Relaxed structures: P6/mmm HfB2(0001) on Cmcm CaSO4(001)

8 cells of HfB2(0001) on 3 of CaSO4(001), with [11-20] along [010]; the film is strained by −1.4% and −4.0% in the plane and +1.6% along its normal. The learned potential PET-MAD placed the film on the substrate, for up to three pairs of terminations. DFT then relaxed up to 6 Å on each side of the interface, with the rest of the substrate held and the rest of the film rigid, and the same atoms of each slab alone.

The interface (64 B, 18 Ca, 32 Hf, 72 O and 18 S atoms), relaxed in r2SCAN+rVV10:
204
Lattice="-4.1084 4.6169 0 -5.7284 -9.2339 0 0 0 48" pbc="T T F"
O -5.979 -3.744 7.048
O -5.439 0.873 7.048
O -0.79 0.873 7.048
O -6.846 -6.206 8.159
O -8.076 -3.164 8.165
O -3.428 -3.164 8.165
S -6.593 -3.049 8.178
S -1.944 -3.049 8.178
O -6.306 -1.589 8.159
O -1.658 -1.589 8.159
O -2.888 1.453 8.165
S -1.405 1.568 8.178
Ca -4.59 -5.302 8.268
Ca -4.05 -0.685 8.268
Ca -3.51 3.932 8.268
O -6.045 -3.658 9.423
O -5.505 0.959 9.423
O -0.857 0.959 9.423
O -4.339 -5.573 10.536
O -3.799 -0.956 10.536
O -3.259 3.661 10.536
O -6.93 -6.093 11.729
Ca -5.799 -3.93 11.712
O -8.171 -3.06 11.727
O -3.522 -3.06 11.727
S -7.861 -1.615 11.725
S -3.213 -1.615 11.725
O -6.39 -1.476 11.729
O -1.742 -1.476 11.729
Ca -5.259 0.687 11.712
Ca -0.611 0.687 11.712
O -2.982 1.557 11.727
S -2.673 3.002 11.725
O -4.347 -5.563 12.901
O -3.807 -0.946 12.901
O -3.267 3.671 12.901
O -6.03 -3.671 14.027
O -5.49 0.946 14.027
O -0.842 0.946 14.027
O -6.851 -6.185 15.207
Ca -4.575 -5.307 15.207
O -8.086 -3.148 15.207
O -3.438 -3.148 15.207
S -6.618 -3.011 15.207
S -1.969 -3.011 15.207
O -6.311 -1.568 15.207
O -1.662 -1.568 15.207
Ca -4.035 -0.69 15.207
O -2.898 1.469 15.207
S -1.429 1.606 15.207
Ca -3.495 3.927 15.207
O -6.03 -3.671 16.387
O -5.49 0.946 16.387
O -0.842 0.946 16.387
O -4.347 -5.563 17.513
O -3.807 -0.946 17.513
O -3.267 3.671 17.513
O -6.939 -6.086 18.693
Ca -5.802 -3.927 18.693
O -8.175 -3.049 18.693
O -3.526 -3.049 18.693
S -7.868 -1.606 18.693
S -3.219 -1.606 18.693
O -6.399 -1.469 18.693
O -1.751 -1.469 18.693
Ca -5.262 0.69 18.693
Ca -0.614 0.69 18.693
O -2.986 1.568 18.693
S -2.679 3.011 18.693
O -4.347 -5.563 19.872
O -3.807 -0.946 19.872
O -3.267 3.671 19.872
O -6.03 -3.671 20.999
O -5.49 0.946 20.999
O -0.842 0.946 20.999
Ca -4.594 -5.287 22.129
O -6.868 -6.184 22.196
Ca -9.216 -5.301 22.209
O -8.094 -3.146 22.171
O -3.437 -3.133 22.195
S -6.621 -3.008 22.183
S -1.962 -3.013 22.189
O -6.314 -1.561 22.173
O -1.65 -1.565 22.204
Ca -4.043 -0.698 22.209
O -2.902 1.455 22.203
S -1.429 1.598 22.189
O -6.556 -8.3 23.366
O -6.032 -3.672 23.361
O -5.483 0.928 23.366
O -4.365 -5.558 24.363
O -3.838 -0.903 24.633
O -3.314 3.696 24.631
O -8.145 -3.104 25.429
O -6.36 -1.512 25.425
S -7.822 -1.669 25.466
O -1.688 -1.508 25.55
O -2.966 1.489 25.549
O -6.925 -6.134 25.641
O -3.494 -3.078 25.638
Ca -6.327 -8.542 25.691
Ca -5.773 -3.974 25.707
S -3.145 -1.647 25.698
Ca -5.28 0.667 25.691
S -2.659 2.92 25.696
O -4.281 -5.646 26.689
O -3.571 -1.082 27.043
O -3.172 3.41 27.041
Hf -4.16 -5.781 28.847
Hf -7.132 -6.373 28.927
Hf -3.224 -2.897 28.933
Hf -9.195 -4.054 28.974
Hf -5.291 -0.582 28.969
Hf -2.315 0 28.975
Hf -4.385 2.289 28.972
Hf -6.217 -3.47 29.093
B -5.453 -6.933 30.667
B -5.828 -5.218 30.677
B -7.51 -4.632 30.689
B -4.526 -4.059 30.678
B -7.898 -2.889 30.686
B -4.912 -2.32 30.689
B -6.599 -1.732 30.684
B -1.944 -1.745 30.674
B -3.619 -1.167 30.668
B -0.647 -0.588 30.678
B -6.974 -0.014 30.667
B -3.997 0.567 30.679
B -5.677 1.141 30.677
B -1.023 1.146 30.677
B -2.698 1.721 30.674
B -3.076 3.45 30.667
Hf -7.133 -6.361 32.441
Hf -9.188 -4.051 32.441
Hf -6.212 -3.475 32.445
Hf -3.238 -2.897 32.441
Hf -5.294 -0.587 32.441
Hf -2.325 -0.015 32.442
Hf -4.371 2.299 32.441
Hf -4.159 -5.782 32.453
B -5.456 -6.937 34.201
B -5.834 -5.206 34.201
B -7.51 -4.629 34.201
B -4.537 -4.051 34.201
B -7.888 -2.897 34.201
B -4.916 -2.32 34.201
B -6.591 -1.743 34.201
B -1.943 -1.743 34.201
B -3.619 -1.166 34.201
B -0.646 -0.589 34.201
B -6.97 -0.012 34.201
B -3.997 0.566 34.201
B -5.673 1.143 34.201
B -1.024 1.143 34.201
B -2.7 1.72 34.201
B -3.079 3.451 34.201
Hf -7.131 -6.36 35.966
Hf -4.159 -5.783 35.966
Hf -9.186 -4.051 35.966
Hf -6.213 -3.474 35.966
Hf -3.24 -2.897 35.966
Hf -5.294 -0.589 35.966
Hf -2.321 -0.012 35.966
Hf -4.376 2.297 35.966
B -5.456 -6.939 37.711
B -5.834 -5.208 37.712
B -7.51 -4.631 37.711
B -4.538 -4.054 37.711
B -7.888 -2.899 37.712
B -4.916 -2.322 37.712
B -6.592 -1.745 37.711
B -1.943 -1.745 37.712
B -3.619 -1.168 37.711
B -0.646 -0.591 37.711
B -6.97 -0.014 37.712
B -3.997 0.563 37.712
B -5.673 1.14 37.711
B -1.024 1.141 37.712
B -2.701 1.718 37.711
B -3.079 3.449 37.712
Hf -7.132 -6.361 39.477
Hf -4.16 -5.784 39.477
Hf -9.187 -4.053 39.477
Hf -6.214 -3.475 39.477
Hf -3.241 -2.898 39.477
Hf -5.295 -0.59 39.477
Hf -2.322 -0.013 39.477
Hf -4.377 2.296 39.477
B -5.455 -6.941 41.131
B -5.832 -5.208 41.131
B -7.509 -4.632 41.131
B -4.536 -4.055 41.131
B -7.886 -2.9 41.131
B -4.913 -2.323 41.131
B -6.59 -1.746 41.131
B -1.941 -1.745 41.131
B -3.618 -1.169 41.131
B -0.645 -0.592 41.131
B -6.967 -0.014 41.131
B -3.995 0.563 41.131
B -5.672 1.139 41.131
B -1.022 1.14 41.131
B -2.699 1.716 41.131
B -3.076 3.449 41.131

The strained slab of P6/mmm HfB2(0001) alone (64 B and 32 Hf atoms), relaxed in r2SCAN+rVV10:
96
Lattice="-4.1084 4.6169 0 -5.7284 -9.2339 0 0 0 25.6" pbc="T T F"
Hf -7.149 -6.343 6.726
Hf -4.176 -5.766 6.726
Hf -9.203 -4.034 6.726
Hf -6.231 -3.457 6.726
Hf -3.258 -2.88 6.726
Hf -5.312 -0.572 6.726
Hf -2.339 0.005 6.726
Hf -4.393 2.314 6.726
B -5.473 -6.918 8.437
B -5.853 -5.19 8.437
B -7.527 -4.61 8.437
B -2.88 -4.613 8.437
B -4.554 -4.033 8.437
B -7.907 -2.882 8.437
B -4.934 -2.305 8.437
B -6.608 -1.725 8.437
B -1.962 -1.727 8.437
B -3.636 -1.147 8.437
B -0.663 -0.571 8.437
B -4.016 0.581 8.437
B -5.69 1.161 8.437
B -1.043 1.158 8.437
B -2.717 1.738 8.437
B -3.097 3.467 8.437
Hf -7.149 -6.343 10.201
Hf -4.176 -5.766 10.201
Hf -9.203 -4.034 10.201
Hf -6.231 -3.457 10.201
Hf -3.258 -2.88 10.201
Hf -5.312 -0.572 10.201
Hf -2.339 0.005 10.201
Hf -4.393 2.314 10.201
B -5.473 -6.92 11.957
B -5.852 -5.189 11.957
B -7.527 -4.612 11.957
B -2.879 -4.612 11.957
B -4.555 -4.035 11.957
B -7.906 -2.88 11.957
B -4.933 -2.303 11.957
B -6.609 -1.726 11.957
B -1.961 -1.726 11.957
B -3.636 -1.149 11.957
B -0.663 -0.572 11.957
B -4.015 0.582 11.957
B -5.69 1.16 11.957
B -1.042 1.159 11.957
B -2.718 1.737 11.957
B -3.096 3.468 11.957
Hf -7.149 -6.343 13.723
Hf -4.176 -5.766 13.723
Hf -9.203 -4.034 13.723
Hf -6.23 -3.457 13.723
Hf -3.258 -2.88 13.723
Hf -5.312 -0.572 13.723
Hf -2.339 0.005 13.723
Hf -4.393 2.314 13.723
B -5.474 -6.922 15.468
B -5.852 -5.191 15.469
B -7.528 -4.614 15.468
B -2.879 -4.614 15.469
B -4.555 -4.037 15.468
B -7.906 -2.882 15.469
B -4.933 -2.305 15.469
B -6.61 -1.728 15.468
B -1.961 -1.728 15.469
B -3.637 -1.151 15.468
B -0.664 -0.574 15.468
B -4.015 0.58 15.469
B -5.691 1.157 15.468
B -1.042 1.157 15.469
B -2.718 1.734 15.468
B -3.096 3.466 15.469
Hf -7.15 -6.344 17.233
Hf -4.177 -5.767 17.233
Hf -9.204 -4.036 17.233
Hf -6.231 -3.459 17.233
Hf -3.259 -2.881 17.233
Hf -5.313 -0.573 17.233
Hf -2.34 0.004 17.233
Hf -4.394 2.313 17.233
B -5.472 -6.924 18.888
B -5.849 -5.191 18.888
B -7.527 -4.615 18.888
B -2.877 -4.614 18.888
B -4.554 -4.038 18.888
B -7.904 -2.883 18.888
B -4.931 -2.306 18.888
B -6.608 -1.73 18.888
B -1.958 -1.728 18.888
B -3.635 -1.152 18.888
B -0.663 -0.575 18.888
B -4.012 0.58 18.888
B -5.69 1.156 18.888
B -1.04 1.157 18.888
B -2.717 1.733 18.888
B -3.094 3.466 18.888

The strained slab of P6/mmm HfB2(0001) alone (64 B and 32 Hf atoms), relaxed in r2SCAN+rVV10:
96
Lattice="-4.1084 4.6169 0 -5.7284 -9.2339 0 0 0 25.6" pbc="T T F"
B -6.792 -8.023 6.676
B -7.152 -6.277 6.676
B -8.847 -5.715 6.676
B -4.179 -5.7 6.676
B -5.874 -5.138 6.676
B -2.901 -4.561 6.676
B -9.206 -3.968 6.676
B -6.233 -3.391 6.676
B -7.928 -2.829 6.676
B -3.261 -2.814 6.676
B -4.955 -2.252 6.676
B -1.982 -1.675 6.676
B -5.315 -0.505 6.676
B -2.342 0.072 6.676
B -4.036 0.634 6.676
B -4.397 2.38 6.676
Hf -5.486 -6.861 8.329
Hf -7.54 -4.553 8.329
Hf -4.567 -3.976 8.329
Hf -6.621 -1.667 8.329
Hf -3.649 -1.09 8.329
Hf -0.676 -0.513 8.329
Hf -5.703 1.218 8.329
Hf -2.73 1.795 8.329
B -6.782 -8.015 10.114
B -7.162 -6.285 10.114
B -8.837 -5.706 10.114
B -4.189 -5.708 10.114
B -5.864 -5.129 10.114
B -2.891 -4.552 10.114
B -9.216 -3.977 10.114
B -6.243 -3.4 10.114
B -7.918 -2.821 10.114
B -3.271 -2.822 10.114
B -4.945 -2.243 10.114
B -1.973 -1.666 10.114
B -5.325 -0.514 10.114
B -2.352 0.063 10.114
B -4.027 0.642 10.114
B -4.406 2.372 10.114
Hf -5.486 -6.861 11.878
Hf -7.54 -4.553 11.878
Hf -4.567 -3.976 11.878
Hf -6.621 -1.667 11.878
Hf -3.649 -1.09 11.878
Hf -0.676 -0.513 11.878
Hf -5.703 1.218 11.878
Hf -2.73 1.795 11.878
B -6.783 -8.015 13.643
B -7.161 -6.284 13.643
B -8.837 -5.707 13.643
B -4.189 -5.707 13.643
B -5.864 -5.13 13.643
B -2.892 -4.553 13.643
B -9.216 -3.976 13.643
B -6.243 -3.399 13.643
B -7.919 -2.822 13.643
B -3.27 -2.821 13.643
B -4.946 -2.244 13.643
B -1.973 -1.667 13.643
B -5.324 -0.513 13.643
B -2.352 0.064 13.643
B -4.027 0.641 13.643
B -4.406 2.373 13.643
Hf -5.487 -6.86 15.402
Hf -7.541 -4.552 15.402
Hf -4.568 -3.975 15.402
Hf -6.623 -1.666 15.402
Hf -3.65 -1.089 15.402
Hf -0.677 -0.512 15.402
Hf -5.704 1.219 15.402
Hf -2.731 1.797 15.402
B -6.784 -8.015 17.123
B -7.164 -6.284 17.124
B -8.839 -5.706 17.123
B -4.191 -5.707 17.124
B -5.866 -5.129 17.123
B -2.893 -4.552 17.123
B -9.218 -3.976 17.124
B -6.245 -3.399 17.124
B -7.92 -2.821 17.123
B -3.273 -2.821 17.124
B -4.947 -2.244 17.123
B -1.975 -1.667 17.123
B -5.327 -0.513 17.124
B -2.354 0.064 17.124
B -4.029 0.642 17.123
B -4.408 2.373 17.124
Hf -5.487 -6.859 18.889
Hf -7.541 -4.55 18.889
Hf -4.569 -3.973 18.889
Hf -6.623 -1.665 18.889
Hf -3.65 -1.088 18.889
Hf -0.677 -0.511 18.889
Hf -5.704 1.221 18.889
Hf -2.731 1.798 18.889
